Relaxed structures: amorphous Zr53B25Nb22

A learned potential made each cell by melting and quenching, and DFT then relaxed it at 0 K.

A cell of the glass, with its volume free (B24Nb22Zr52), relaxed in r2SCAN:
98
Lattice="12.0661 0 0 0 12.0661 0 0 0 12.0661" pbc="T T T"
Zr 4.813 6.027 0.232
B 0.654 9.202 0.309
Zr 3.019 10.966 0.464
Nb 11.08 10.977 0.454
Zr 11.923 3.858 0.665
Zr 5.345 9.076 0.708
Zr 4.427 2.082 0.842
Nb 0.668 6.73 0.873
Zr 7.389 4.013 0.961
Zr 10.006 1.7 1.262
Zr 1.146 1.099 1.448
Nb 7.909 10.701 1.38
Zr 10.4 8.389 1.777
B 5.281 11.384 1.757
Zr 2.614 4.175 1.916
Nb 9.701 5.358 1.87
Nb 7.495 7.618 1.944
B 6.021 5.761 2.17
Zr 6.957 1.202 2.291
Zr 2.889 7.6 2.348
Nb 1.046 10.008 2.425
B 4.36 5.704 2.69
B 11.742 11.898 2.754
B 7.388 5.454 3.092
Zr 3.892 0.97 3.193
B 0.364 8.009 3.341
B 8.684 9.273 3.291
Nb 5.504 3.854 3.398
Zr 0.216 5.563 3.37
Zr 9.422 11.641 3.397
Zr 11.651 2.446 3.686
Zr 3.821 10.153 3.699
Zr 8.495 3.282 3.787
Zr 6.526 10.432 3.843
Zr 5.665 7.153 4.146
B 10.319 4.691 4.313
Zr 9.013 6.803 4.322
Zr 2.957 5.647 4.714
Zr 11.186 9.786 4.739
B 7.151 5.315 4.803
Zr 1.21 12.002 4.766
B 4.744 2.353 5.139
Zr 2.392 2.893 5.249
Zr 1.879 8.535 5.273
Nb 11.448 7.01 5.487
Zr 6.811 1.291 5.832
Nb 4.111 0.27 5.942
Zr 8.562 9.605 5.862
Zr 10.021 0.764 6.054
Zr 11.579 4.016 6.209
Zr 5.525 4.431 6.296
B 0.403 1.708 6.379
Zr 8.572 4.13 6.468
Nb 7.288 6.867 6.747
B 9.537 7.595 6.709
B 2.049 1 6.906
Zr 4.174 7.171 6.939
B 3.153 4.576 7.056
Zr 5.639 9.834 7.194
Nb 2.538 10.585 7.206
Zr 1.336 6.204 7.335
B 10.138 10.726 7.341
B 11.334 2.066 7.749
Nb 4.217 2.463 7.681
Zr 11.593 8.831 7.706
B 6.589 2.804 7.904
Nb 0.133 11.958 7.874
Zr 1.432 3.014 8.225
Nb 10.022 5.813 8.175
Nb 8.105 11.323 8.445
Zr 8.855 2.059 8.526
Nb 5.98 0.477 8.554
B 10.94 3.518 8.613
Nb 2.359 8.408 8.782
Zr 8.584 8.497 8.802
Zr 7.05 5.051 9.023
Zr 3.035 0.394 9.263
Zr 3.538 5.24 9.446
B 6.493 10.094 9.584
Zr 5.656 7.745 9.723
Nb 10.349 10.979 9.733
Nb 4.118 9.951 9.987
Zr 0.335 5.272 10.079
B 10.152 6.255 10.276
Zr 11.484 1.628 10.39
Zr 5.636 2.917 10.357
Nb 0.958 10.569 10.396
Zr 11.257 8.269 10.712
Zr 9.554 3.97 10.785
Zr 2.188 2.651 11.032
Zr 8.314 0.937 11.206
Nb 8.322 9.735 11.321
Nb 2.422 7.874 11.365
Zr 5.794 11.797 11.404
Zr 8.209 6.736 11.46
B 3.728 4.14 11.687
B 2.3 5.184 11.673
B 10.738 6.061 11.864

A cell of the glass, with its volume free (B26Nb22Zr54), relaxed in r2SCAN:
102
Lattice="12.2027 0 0 0 12.2027 0 0 0 12.2027" pbc="T T T"
Nb 10.325 2.017 0.046
Nb 3.543 2.598 0.121
Zr 5.282 0.192 0.163
Zr 9.83 6.183 0.306
Nb 6.245 3.222 0.44
B 7.276 5.509 0.471
B 0.091 10.734 0.5
B 8.623 8.767 0.571
Zr 5.42 8.004 0.699
Nb 2.101 12.122 0.676
Zr 1.727 8.799 0.755
B 11.927 0.197 0.879
Zr 9.859 11.135 1.048
B 11.743 7.705 1.432
Nb 7.768 0.868 1.505
B 11.789 9.441 1.595
Zr 12.093 4.124 1.721
B 4.399 4.036 1.849
Zr 8.672 3.866 1.959
B 0.655 6.484 1.974
Zr 6.991 10.196 2.049
Zr 3.024 6.025 2.076
Nb 7.781 7.223 2.128
Zr 3.78 10.406 2.133
B 3.969 0.66 2.18
Zr 2.563 2.667 2.531
Zr 10.784 1.505 2.741
Zr 6.085 5.383 2.677
Nb 9.912 8.714 2.697
B 5.533 12.095 2.692
Nb 5.792 2.281 2.78
B 2.517 0.129 3.022
Zr 10.65 6.126 3.231
Zr 0.328 11.177 3.157
B 8.249 1.889 3.487
Zr 0.845 8.223 3.611
Zr 5.011 8.242 3.715
Zr 9.265 11.374 3.895
B 5.283 10.787 3.98
Zr 1.091 4.976 4.334
Zr 1.141 1.758 4.543
Zr 4.183 4.216 4.633
Zr 7.01 0.115 4.823
Zr 4.149 0.803 4.751
B 9.181 1.511 4.826
Nb 2.864 10.219 4.829
Zr 8.202 6.085 5.038
Zr 10.534 3.524 5.149
Zr 7.185 3.23 5.317
Zr 7.658 8.902 5.539
Nb 10.448 9.713 5.552
Nb 11.152 0.539 5.799
Zr 5.317 6.928 6.066
Zr 2.153 7.111 6.15
Zr 11.142 6.9 6.161
Nb 5.147 10.448 6.304
Nb 0.601 9.422 6.428
B 0.331 2.243 6.685
Zr 1.642 12.085 6.88
Zr 8.872 1.292 7.193
Zr 3.008 2.667 7.19
B 3.96 0.214 7.327
B 7.578 6.752 7.27
Nb 5.92 1.35 7.373
B 10.987 2.578 7.393
Zr 0.362 4.551 7.544
Zr 9.234 4.551 7.728
Nb 6.336 4.791 7.739
Nb 7.795 10.865 7.815
Zr 3.192 9.44 8.02
Zr 10.965 10.825 8.293
Zr 3.759 5.785 8.354
Zr 9.309 8.071 8.402
B 7.499 2.848 8.633
B 10.808 6.125 8.65
Zr 6.102 8.195 8.828
Nb 0.303 1.533 8.887
Zr 0.541 7.538 8.891
B 7.75 6.236 8.961
Nb 5.448 11.453 8.995
B 9.224 11.962 9.357
Nb 9.915 2.118 9.567
Zr 3.036 0.735 9.744
B 6.218 5.824 9.715
Zr 5.16 2.985 9.79
B 9.36 5.962 9.763
Zr 2.183 3.905 9.903
B 10.78 6.884 10.228
Zr 7.441 1.002 10.334
Zr 1.273 10.41 10.261
Zr 11.164 4.389 10.397
Nb 7.896 4.313 10.586
Zr 3.114 7.691 10.558
Zr 7.962 10.229 10.747
Nb 11.101 11.976 10.854
Zr 4.372 10.072 11.024
Nb 7.765 7.287 11.059
Zr 10.869 8.89 11.535
Zr 4.87 5.411 11.664
Zr 0.705 6.282 11.722
Zr 0.801 2.163 11.812
B 8.239 2.471 12.027

A cell of the glass, with its volume free (B24Nb22Zr52), relaxed in r2SCAN:
98
Lattice="12.0917 0 0 0 12.0917 0 0 0 12.0917" pbc="T T T"
B 2.101 7.099 0.086
Zr 3.776 3.28 0.349
Nb 11.66 3.837 0.438
Zr 0.57 10.859 0.619
B 8.386 1.61 0.655
Zr 3.411 9.126 0.933
Nb 5.505 11.208 0.88
Zr 8.853 3.94 1.233
Nb 10.72 1.135 1.264
Zr 9.358 8.323 1.268
Nb 1.636 5.344 1.417
Nb 6.153 1.644 1.487
Zr 8.347 11.393 1.554
Zr 10.898 5.815 2.067
Zr 6.233 8.43 2.102
Zr 2.511 0.736 2.185
Nb 6.197 4.197 2.221
Zr 4.033 6.228 2.323
Zr 0.858 8.081 2.317
B 10.76 3.06 2.547
Nb 0.896 3.287 2.977
Nb 8.673 2.073 3.187
Zr 10.941 10.327 3.243
Zr 3.855 3.43 3.671
Zr 7.773 6.206 3.659
Nb 1.798 10.338 3.696
Zr 4.861 10.718 3.673
B 9.473 0.067 3.802
Nb 10.376 7.524 4.041
Zr 11.689 1.079 4.099
B 5.45 7.023 4.093
Zr 5.839 1.24 4.219
B 5.54 5.311 4.24
Zr 7.841 10.407 4.205
Nb 3.636 8.342 4.327
Zr 0.822 5.988 4.545
Zr 10.376 4.205 4.611
B 6.254 8.463 4.581
Nb 2.506 0.572 4.947
B 0.267 11.045 5.409
Zr 6.765 3.68 5.594
Zr 3.499 5.716 5.576
Nb 0.185 8.636 5.571
B 3.417 10.501 5.663
B 4.48 11.937 5.792
Zr 9.213 1.597 5.861
Nb 10.084 10.976 6.011
Zr 1.218 3.491 6.125
Zr 8.769 8.329 6.071
B 11.014 6.678 6.162
B 1.743 10.603 6.151
Zr 6.134 6.686 6.376
B 11.513 5.058 6.491
Nb 6.678 0.101 6.613
Zr 4.056 2.355 6.559
Zr 5.572 9.801 6.665
Zr 9.024 5.446 6.94
Zr 2.851 8.481 7.15
Zr 0.458 0.734 7.171
Zr 3.284 11.645 7.889
Zr 0.712 6.361 7.953
Zr 0.127 9.933 8.013
B 7.826 7.314 8.139
Zr 10.898 3.327 8.189
Zr 7.726 2.043 8.341
Zr 3.72 5.241 8.337
Zr 10.09 0.118 8.748
Zr 10.184 7.738 8.679
B 6.061 11.674 8.657
Zr 7.907 9.807 8.826
Zr 6.869 5.108 9.02
Nb 1.942 2.579 9.133
Zr 5.542 7.784 9.121
Zr 4.907 2.019 9.391
B 8.742 3.678 9.572
B 11.902 1.557 9.713
B 7.939 7.361 9.865
Nb 1.063 11.607 9.902
Zr 2.122 8.46 10.106
Zr 4.841 10.245 10.18
B 12.015 3.25 10.294
B 3.393 4.07 10.266
B 5.064 4.244 10.355
Zr 9.867 5.38 10.639
Nb 1.384 5.106 10.667
Zr 7.247 0.163 10.825
Nb 9.85 2.12 10.918
B 9.154 7.969 10.921
B 11.405 0.392 11.046
Zr 10.114 10.34 11.096
Nb 6.99 3.186 11.282
Zr 4.199 6.299 11.337
Zr 3.295 0.216 11.455
Zr 11.774 7.579 11.538
B 5.317 1.475 11.605
Nb 7.172 9.225 11.601
Nb 0.956 1.807 11.806
Zr 7.182 6.276 12.041

A cell of the glass, with its volume free (B26Nb22Zr54), relaxed in r2SCAN:
102
Lattice="12.2331 0 0 0 12.2331 0 0 0 12.2331" pbc="T T T"
Nb 9.992 5.083 0.022
B 4.783 8.98 0.135
Zr 9.972 0.298 0.259
Zr 4.596 4.02 0.524
B 11.114 8.925 0.544
Zr 0.471 10.647 0.521
B 4.376 1.546 0.585
B 5.851 10.192 0.572
Zr 3.726 11.498 0.632
Nb 9.26 7.664 0.732
Zr 1.23 4.782 0.776
Zr 3.427 7.075 1.184
Zr 7.734 3.172 1.393
Nb 6.411 7.928 1.537
B 7.989 5.962 1.681
B 2.032 9.207 1.858
Nb 7.634 10.373 1.985
Zr 11.054 2.603 2.084
Zr 12.167 7.483 2.229
B 2.197 10.845 2.336
B 11.017 0.144 2.363
Nb 5.574 1.015 2.424
Nb 0.965 0.573 2.557
Zr 3.057 2.488 2.563
B 3.13 5.048 2.6
Zr 10.394 10.06 2.577
B 5.598 3.205 2.695
Nb 5.94 5.379 2.724
B 1.971 6.285 2.93
Nb 8.721 0.576 2.967
Zr 9.743 5.003 3.015
Zr 4.316 9.476 2.962
B 2.204 7.986 3.11
B 9.033 2.741 3.358
Zr 8.455 7.665 3.669
B 6.655 9.201 3.662
B 5.997 7.588 3.83
Zr 0.875 4.368 3.872
Zr 0.86 9.898 3.974
Nb 3.893 6.753 4.321
Zr 3.224 11.958 4.26
Zr 6.924 2.737 4.643
Zr 6.293 11.577 4.654
Zr 11.202 0.125 4.836
Zr 4.094 4.017 4.817
Nb 8.592 10.252 4.848
Nb 0.995 6.986 5.049
B 4.846 1.314 5.112
Zr 1.692 1.938 5.445
Zr 10.196 3.137 5.393
Zr 10.355 6.216 5.541
Zr 6.968 5.804 5.565
Zr 5.917 8.751 5.936
Zr 10.872 9.079 6.047
B 8.392 7.962 6.237
Zr 2.633 8.791 6.206
Zr 8.639 0.479 6.343
B 6.105 1.118 6.35
B 5.758 4.173 6.651
Zr 1.548 4.58 6.914
Zr 1.096 11.732 6.93
Zr 4.191 11.622 7.081
B 11.37 4.604 7.164
Nb 4.384 6.126 7.208
Zr 4.339 2.437 7.338
Nb 7.647 2.733 7.501
B 9.442 7.594 7.59
Zr 11.253 2.145 7.798
Nb 10.729 11.202 7.841
Nb 11.717 6.843 7.881
Zr 9.211 4.851 8.135
Zr 8.197 9.756 8.089
Nb 6.988 7.22 8.242
Nb 3.901 8.948 8.431
B 10.446 8.816 8.501
Zr 6.625 0.371 8.675
Zr 0.669 9.47 8.91
Zr 1.739 2.023 8.983
Zr 6.217 4.579 8.963
Nb 2.084 6.896 8.991
Nb 9.375 0.455 9.467
Nb 11.897 4.772 9.538
Nb 2.749 11.722 9.792
Zr 3.353 4.387 9.959
Zr 9.381 7.056 9.99
Nb 12.195 12.186 10.031
B 7.933 11.102 10.241
Zr 5.229 10.468 10.294
Zr 4.76 1.737 10.471
Zr 8.411 2.93 10.535
Zr 4.765 7.142 10.51
B 1.37 5.394 10.707
Zr 10.168 9.986 10.745
B 1.288 3.67 10.851
Zr 11.391 2.573 11.052
Zr 2.57 9.047 11.224
Zr 7.317 8.958 11.193
B 2.462 6.461 11.336
Zr 12.218 7.328 11.329
Zr 7.109 5.635 11.704
Zr 1.962 1.725 12.029
Zr 6.887 0.107 12.067

A cell of the glass, with its volume free (B24Nb22Zr52), relaxed in r2SCAN:
98
Lattice="12.0241 0 0 0 12.0241 0 0 0 12.0241" pbc="T T T"
Zr 1.095 9.018 0.199
Nb 5.272 2.382 0.276
Zr 6.521 11.592 0.279
Nb 8.177 5.876 0.428
B 10.508 5.487 0.514
Nb 9.573 0.253 0.636
B 6.225 7.269 0.634
Zr 10.889 3.039 0.972
Zr 2.703 4.08 1.002
B 3.198 8.843 1.566
Zr 3.481 11.277 1.572
Nb 8.032 2.39 1.748
Nb 0.424 6.002 1.726
Zr 10.423 7.778 1.692
Zr 1.454 1.588 1.827
Nb 11.853 11.016 1.915
Nb 5.669 9.482 2.128
Zr 6.22 4.483 2.186
Zr 4.364 6.748 2.232
B 2.005 7.82 2.313
B 1.789 9.631 2.417
Nb 7.536 7.386 2.65
Zr 9.021 10.097 2.8
Nb 4.582 1.944 2.853
Zr 9.506 5.144 2.907
B 3.951 4.406 2.999
Nb 6.909 12.02 3.001
B 9.828 2.881 3.232
B 2.711 3.334 3.398
Nb 10.325 0.8 3.626
Zr 0.169 3.574 3.778
B 11.484 6.36 3.775
Zr 1.422 11.679 3.951
Zr 2.104 5.817 4.091
Nb 0.425 8.48 4.082
Zr 3.395 9.051 4.08
Nb 6.558 9.317 4.513
Zr 7.625 2.013 4.713
Nb 9.58 7.724 4.733
B 8.611 11.493 4.756
Zr 4.663 11.903 4.83
Zr 4.772 3.936 5.135
Zr 7.349 5.715 5.157
Zr 4.665 6.885 5.43
B 8.605 9.694 5.457
Zr 10.796 10.571 5.491
Zr 2.514 2.202 5.614
Zr 9.803 3.739 5.667
B 9.386 0.613 5.909
B 0.395 3.768 6.14
Zr 11.638 1.371 6.322
Zr 11.582 6.239 6.262
Zr 1.855 10.841 6.532
Nb 2.075 7.992 6.562
B 11.882 8.728 6.709
Nb 5.894 1.957 6.835
B 7.326 3.781 6.765
Zr 7.462 11.395 6.902
Zr 7.094 8.17 6.952
Zr 4.73 9.812 6.961
Zr 2.276 5.011 7.221
B 3.948 3.093 7.515
B 10.008 11.965 7.514
Zr 5.346 5.311 7.848
Zr 8.742 5.546 7.946
Zr 8.808 2.063 8.062
Zr 9.558 8.954 8.057
Zr 4.348 0.589 8.327
Zr 11.361 3.818 8.335
Nb 11.761 10.632 8.408
Zr 1.524 1.255 8.504
B 10.985 0.917 8.843
Nb 4.049 7.715 8.78
B 6.819 0.776 8.915
Zr 0.83 7.638 8.95
B 2.807 5.991 9.444
Zr 6.3 3.192 9.494
Zr 2.737 10.27 9.52
Nb 6.365 10.381 9.476
Nb 9.131 11.608 9.702
Zr 3.141 3.664 9.808
Zr 6.998 7.285 9.84
B 5.699 0.75 10.32
B 10.188 1.634 10.303
Zr 10.236 6.985 10.531
B 4.678 11.383 10.606
Nb 0.443 2.585 10.681
Zr 9.289 4.044 10.697
Zr 0.438 5.171 10.804
Nb 7.845 1.639 11.035
Zr 0.111 12.01 11.04
Zr 3.071 0.996 11.184
Zr 5.167 5.371 11.306
Zr 10.552 9.784 11.29
Zr 4.717 9.033 11.563
Zr 2.669 6.887 11.725
B 7.072 3.772 11.926
Zr 7.892 8.989 11.957

A cell of the glass, with its volume free (B26Nb22Zr54), relaxed in r2SCAN:
102
Lattice="12.196 0 0 0 12.196 0 0 0 12.196" pbc="T T T"
Zr 4.559 11.508 0.062
Nb 2.065 9.914 0.322
Nb 11.929 12.114 0.332
Zr 12.112 3.416 0.393
B 9.654 0.176 0.7
B 1.816 4.914 0.838
Nb 6.692 10.033 1.195
B 10.393 10.735 1.189
Zr 7.341 0.8 1.276
B 2.195 3.219 1.252
Nb 4.469 8.098 1.306
B 6.87 7.662 1.367
Zr 1.492 7.229 1.618
B 8.734 11.142 1.565
B 2.046 11.816 1.552
Nb 9.847 2.493 1.724
Zr 4.008 4.76 1.947
Nb 9.037 8.941 1.903
Zr 6.925 3.694 2.126
Zr 11.159 5.96 2.093
B 5.968 6.41 2.328
Zr 3.841 1.445 2.355
Zr 8.39 6.116 2.543
B 5.611 11.782 2.462
Zr 0.798 1.504 2.571
Nb 3.77 10.385 2.637
B 11.518 3.608 2.832
Zr 0.361 10.131 2.795
Zr 10.293 0.045 3.033
B 2.297 8.686 3.197
B 8.337 1.731 3.313
Nb 1.292 4.69 3.254
Nb 3.877 6.937 3.627
Zr 6.548 8.31 3.824
Zr 7.619 11.078 3.943
Nb 10.244 8.062 4.061
Zr 9.145 3.766 4.402
Nb 6.181 5.273 4.448
Zr 6.296 1.972 4.522
Nb 4.716 11.809 4.643
Zr 3.336 3.228 4.831
Nb 0.971 7.549 4.772
B 11.754 0.251 4.986
B 8.207 6.463 5.031
Zr 1.872 12.186 5.032
Zr 12.133 2.774 5.097
Nb 3.445 9.228 5.107
Zr 9.164 0.832 5.49
Nb 10.861 6.059 5.543
B 1.07 5.148 5.738
Zr 10.57 10.453 5.713
Nb 3.277 6.047 6.021
B 6.818 12.175 6.069
B 11.358 8.196 6.357
Nb 6.008 7.097 6.483
Zr 8.642 8.336 6.539
B 9.947 2.844 6.638
Nb 5.762 10.042 6.569
B 7.992 10.966 6.592
B 3.452 10.981 6.705
Zr 5.442 4.077 6.955
Zr 4.859 0.947 7.081
Zr 8.46 4.913 7.091
Zr 0.955 9.957 7.076
Zr 11.49 1.018 7.366
Nb 11.602 4.245 7.377
Nb 3.424 8.568 7.625
Zr 7.86 1.825 7.662
Zr 2.293 3.833 7.705
Zr 0.861 6.777 7.74
B 6.86 11.749 7.832
Zr 2.082 0.615 8.1
B 9.833 3.075 8.422
B 5.537 8.343 8.404
Zr 9.502 11.528 8.57
Zr 10.618 8.544 8.89
Zr 4.435 6.026 9.026
Zr 7.43 9.687 9.007
Zr 4.212 10.891 9.149
B 0.758 4.82 9.31
Zr 7.468 6.801 9.306
Zr 4.274 1.959 9.546
Zr 10.321 5.319 9.479
Zr 7.202 3.665 9.709
B 2.077 5.881 9.662
Zr 0.049 2.492 9.776
Zr 0.219 11.146 9.952
Zr 2.091 8.464 10.102
Zr 6.796 0.439 10.261
Zr 9.526 1.681 10.851
Zr 5.387 8.584 10.877
Zr 2.539 3.919 10.953
Zr 0.258 6.142 11.273
Zr 9.035 10.602 11.378
Nb 3.351 6.419 11.726
Nb 8.613 7.612 11.727
Zr 2.155 1.103 11.786
B 7.628 2.791 12.007
Zr 5.138 2.679 12.114
Zr 9.247 4.651 12.054
Zr 6.26 5.759 12.072
Zr 11.454 8.946 12.149
